Relaxed structures: Fm-3m Al(110) on I-42d ZnGeP2(101)

6 cells of Al(110) on 2 of ZnGeP2(101), with [1-10] along [010]; the film is strained by +0.4% and −3.4% in the plane and +1.4% along its normal. The learned potential PET-MAD placed the film on the substrate, for up to three pairs of terminations. DFT then relaxed up to 6 Å on each side of the interface, with the rest of the substrate held and the rest of the film rigid, and the same atoms of each slab alone.

The interface (Al54Ge20P40Zn20), relaxed in r2SCAN+rVV10:
134
Lattice="5.4322 0 0 0 11.9834 0 0 0 50.4" pbc="T T F"
P 2.007 6.754 6.976
Zn 2.531 9.034 7.702
P 1.406 11.154 7.752
Zn 4.591 2.889 7.862
P 3.673 5.382 7.893
Ge 2.895 1.027 8.39
Ge 0.174 6.795 8.553
P 1.255 2.698 9.102
P 4.349 8.726 9.096
Ge 0.152 10.628 9.672
Ge 2.549 4.549 9.811
P 4.056 0.311 10.333
P 1.301 6.333 10.509
Zn 2.799 8.162 10.903
Zn 5.399 2.097 10.984
P 4.012 3.922 11.544
P 1.373 9.944 11.564
Zn 5.36 5.715 12.241
Zn 2.731 11.73 12.174
P 1.358 1.569 12.805
P 4.074 7.561 12.805
Ge 2.716 3.365 13.39
Ge 0 9.356 13.39
P 1.381 5.17 13.995
P 4.097 11.162 13.995
Ge 0 0.984 14.6
Ge 2.716 6.976 14.6
P 4.074 2.78 15.185
P 1.358 8.772 15.185
Zn 0 4.596 15.811
Zn 2.716 10.588 15.811
P 1.335 0.41 16.416
P 4.051 6.402 16.416
Zn 2.716 2.216 17.021
Zn 0 8.207 17.021
P 1.358 4.032 17.647
P 4.074 10.024 17.647
Ge 2.716 5.827 18.232
Ge 0 11.819 18.232
P 4.097 1.641 18.837
P 1.381 7.633 18.837
Ge 0 3.447 19.442
Ge 2.716 9.439 19.442
P 4.074 5.242 20.027
P 1.358 11.234 20.027
Zn 2.716 1.067 20.653
Zn 0 7.058 20.653
P 1.335 2.873 21.258
P 4.051 8.864 21.258
Zn 2.716 4.678 21.863
Zn 0 10.67 21.863
P 4.074 0.503 22.489
P 1.358 6.494 22.489
Ge 0 2.298 23.074
Ge 2.716 8.29 23.074
P 4.097 4.104 23.679
P 1.381 10.095 23.679
Ge 0 5.909 24.284
Ge 2.716 11.901 24.284
P 1.358 1.713 24.869
P 4.074 7.705 24.869
Zn 2.68 3.561 25.461
Zn 0.024 9.492 25.503
P 1.343 5.368 26.118
P 4.065 11.291 26.079
Zn 5.378 1.157 26.64
Zn 2.727 7.174 26.76
P 4.087 3.018 27.248
P 1.291 8.931 27.405
Ge 5.414 4.801 27.928
Ge 2.718 10.693 27.88
P 1.455 0.597 28.341
P 4.112 6.61 28.616
Ge 2.771 2.388 29.023
Ge 0.116 8.361 29.408
P 1.383 4.16 29.75
P 3.951 10.146 29.773
Zn 0.075 11.909 29.99
Zn 2.895 5.819 30.494
P 4.117 1.738 30.827
Al 0.513 3.396 31.881
Al 0.766 7.674 31.88
Al 3.496 11.491 31.877
Al 3.251 3.561 32.19
Al 3.469 7.639 32.174
Al 0.829 11.509 32.352
Al 4.769 5.509 33.271
Al 1.997 5.586 33.462
Al 4.715 1.534 33.63
Al 1.973 1.605 33.57
Al 2.074 9.501 33.552
Al 4.792 9.565 33.55
Al 0.65 3.592 34.935
Al 3.377 3.619 34.933
Al 0.673 7.523 34.919
Al 3.408 7.476 34.924
Al 3.38 11.552 34.939
Al 0.678 11.543 35.021
Al 4.742 5.552 36.348
Al 2.02 1.583 36.365
Al 4.731 1.574 36.385
Al 2.027 5.558 36.365
Al 2.03 9.514 36.356
Al 4.735 9.534 36.363
Al 0.661 3.554 37.749
Al 3.377 3.554 37.749
Al 0.661 7.549 37.749
Al 3.377 7.549 37.749
Al 0.661 11.543 37.749
Al 3.377 11.543 37.749
Al 2.019 1.556 39.204
Al 4.735 1.556 39.204
Al 2.019 5.551 39.204
Al 4.735 5.551 39.204
Al 2.019 9.545 39.204
Al 4.735 9.545 39.204
Al 0.661 3.555 40.589
Al 3.377 3.555 40.589
Al 0.661 7.549 40.589
Al 3.377 7.549 40.589
Al 0.661 11.544 40.589
Al 3.377 11.544 40.589
Al 2.018 1.558 42.064
Al 4.734 1.558 42.064
Al 2.018 5.552 42.064
Al 4.734 5.552 42.064
Al 2.018 9.546 42.064
Al 4.734 9.546 42.064
Al 0.66 3.557 43.415
Al 3.376 3.557 43.415
Al 0.66 7.551 43.415
Al 3.376 7.551 43.415
Al 0.66 11.546 43.415
Al 3.376 11.546 43.415

The strained slab of Fm-3m Al(110) alone (Al54), relaxed in r2SCAN+rVV10:
54
Lattice="5.4322 0 0 0 11.9834 0 0 0 25.6" pbc="T T F"
Al 0.678 3.57 7.167
Al 3.394 3.57 7.167
Al 0.678 7.565 7.167
Al 3.394 7.565 7.167
Al 0.678 11.559 7.167
Al 3.394 11.559 7.167
Al 2.036 1.573 8.542
Al 4.752 1.573 8.542
Al 2.036 5.568 8.542
Al 4.752 5.568 8.542
Al 2.036 9.562 8.542
Al 4.752 9.562 8.542
Al 0.678 3.571 9.978
Al 3.394 3.571 9.978
Al 0.678 7.565 9.979
Al 3.394 7.565 9.979
Al 0.678 11.559 9.978
Al 3.394 11.56 9.978
Al 2.036 1.574 11.391
Al 4.752 1.574 11.391
Al 2.036 5.568 11.391
Al 4.752 5.568 11.391
Al 2.036 9.563 11.391
Al 4.752 9.563 11.391
Al 0.678 3.571 12.796
Al 3.394 3.571 12.796
Al 0.678 7.566 12.796
Al 3.394 7.566 12.796
Al 0.678 11.56 12.796
Al 3.394 11.56 12.796
Al 2.036 1.573 14.25
Al 4.752 1.573 14.25
Al 2.036 5.568 14.25
Al 4.752 5.568 14.25
Al 2.036 9.562 14.25
Al 4.752 9.562 14.25
Al 0.679 3.572 15.635
Al 3.395 3.572 15.635
Al 0.679 7.566 15.635
Al 3.395 7.566 15.635
Al 0.679 11.561 15.635
Al 3.395 11.561 15.635
Al 2.036 1.575 17.11
Al 4.752 1.575 17.11
Al 2.036 5.569 17.11
Al 4.752 5.569 17.11
Al 2.036 9.564 17.11
Al 4.752 9.564 17.11
Al 0.677 3.574 18.461
Al 3.393 3.574 18.461
Al 0.677 7.568 18.461
Al 3.393 7.568 18.461
Al 0.677 11.563 18.461
Al 3.393 11.563 18.461

The interface (Al54Ge20P40Zn20), relaxed in r2SCAN+rVV10:
134
Lattice="5.4322 0 0 0 11.9834 0 0 0 50.4" pbc="T T F"
P 1.011 7.605 6.738
Zn 2.644 6.194 7.185
Zn 2.305 9.184 7.895
P 4.215 4.929 8.14
P 1.198 11.241 8.068
Ge 0.012 6.86 8.707
P 1.332 2.78 9.143
Ge 2.424 0.824 9.188
P 4.071 8.677 9.344
Ge 2.743 4.485 9.929
Ge 5.394 10.492 9.916
P 1.361 6.287 10.544
P 4.113 0.335 10.611
Zn 0.044 2.201 11.108
Zn 2.695 8.111 11.168
P 4.055 3.945 11.774
P 1.313 9.929 11.755
Zn 0.005 5.746 12.361
Zn 2.692 11.718 12.408
P 1.358 1.569 12.996
P 4.074 7.561 12.996
Ge 2.716 3.365 13.581
Ge 0 9.356 13.581
P 1.381 5.17 14.186
P 4.097 11.162 14.186
Ge 0 0.984 14.791
Ge 2.716 6.976 14.791
P 4.074 2.78 15.376
P 1.358 8.772 15.376
Zn 0 4.596 16.002
Zn 2.716 10.588 16.002
P 1.335 0.41 16.607
P 4.051 6.402 16.607
Zn 2.716 2.216 17.212
Zn 0 8.207 17.212
P 1.358 4.032 17.838
P 4.074 10.024 17.838
Ge 2.716 5.827 18.423
Ge 0 11.819 18.423
P 4.097 1.641 19.028
P 1.381 7.633 19.028
Ge 0 3.447 19.633
Ge 2.716 9.439 19.633
P 4.074 5.242 20.218
P 1.358 11.234 20.218
Zn 2.716 1.067 20.844
Zn 0 7.058 20.844
P 1.335 2.873 21.449
P 4.051 8.864 21.449
Zn 2.716 4.678 22.054
Zn 0 10.67 22.054
P 4.074 0.503 22.68
P 1.358 6.494 22.68
Ge 0 2.298 23.265
Ge 2.716 8.29 23.265
P 4.097 4.104 23.87
P 1.381 10.095 23.87
Ge 0 5.909 24.475
Ge 2.716 11.901 24.475
P 1.358 1.713 25.06
P 4.074 7.705 25.06
Zn 2.674 3.57 25.636
Zn 0.021 9.492 25.686
P 1.335 5.378 26.3
P 4.051 11.281 26.269
Zn 5.38 1.122 26.843
Zn 2.75 7.162 26.975
P 4.096 3.007 27.392
P 1.295 8.901 27.568
Ge 5.41 4.821 28.108
Ge 2.7 10.662 28.057
P 1.343 0.462 28.609
P 4.106 6.612 28.892
Ge 2.633 2.328 29.042
Ge 0.219 8.322 29.614
P 1.461 4.2 29.842
P 4.038 10.057 29.902
Zn 0.123 11.761 30.487
P 4.153 1.707 30.645
Al 3.157 5.646 30.954
Zn 4.992 3.768 31.239
Al 0.689 9.432 32.144
Al 3.352 9.549 32.171
Al 0.773 5.637 32.364
Al 0.553 1.486 32.527
Al 3.131 1.478 32.666
Al 2.138 7.554 33.635
Al 4.783 7.562 33.639
Al 2.05 3.597 33.808
Al 2.004 11.381 33.788
Al 4.737 11.415 33.768
Al 4.755 3.554 33.865
Al 3.434 5.587 35.139
Al 0.725 1.515 35.244
Al 0.721 5.585 35.183
Al 0.704 9.444 35.18
Al 3.416 9.475 35.224
Al 3.44 1.49 35.296
Al 4.804 3.538 36.645
Al 2.093 3.553 36.633
Al 2.071 7.517 36.643
Al 4.805 7.502 36.629
Al 2.084 11.477 36.644
Al 4.8 11.49 36.632
Al 0.731 1.523 38.019
Al 3.447 1.523 38.019
Al 0.731 5.518 38.019
Al 3.447 5.518 38.019
Al 0.731 9.512 38.019
Al 3.447 9.512 38.019
Al 2.089 3.52 39.474
Al 4.805 3.52 39.474
Al 2.089 7.514 39.474
Al 4.805 7.514 39.474
Al 2.089 11.509 39.474
Al 4.805 11.509 39.474
Al 0.732 1.524 40.859
Al 3.448 1.524 40.859
Al 0.732 5.518 40.859
Al 3.448 5.518 40.859
Al 0.732 9.513 40.859
Al 3.448 9.513 40.859
Al 2.089 3.521 42.334
Al 4.805 3.521 42.334
Al 2.089 7.516 42.334
Al 4.805 7.516 42.334
Al 2.089 11.51 42.334
Al 4.805 11.51 42.334
Al 0.73 1.526 43.685
Al 3.446 1.526 43.685
Al 0.73 5.52 43.685
Al 3.446 5.52 43.685
Al 0.73 9.514 43.685
Al 3.446 9.514 43.685
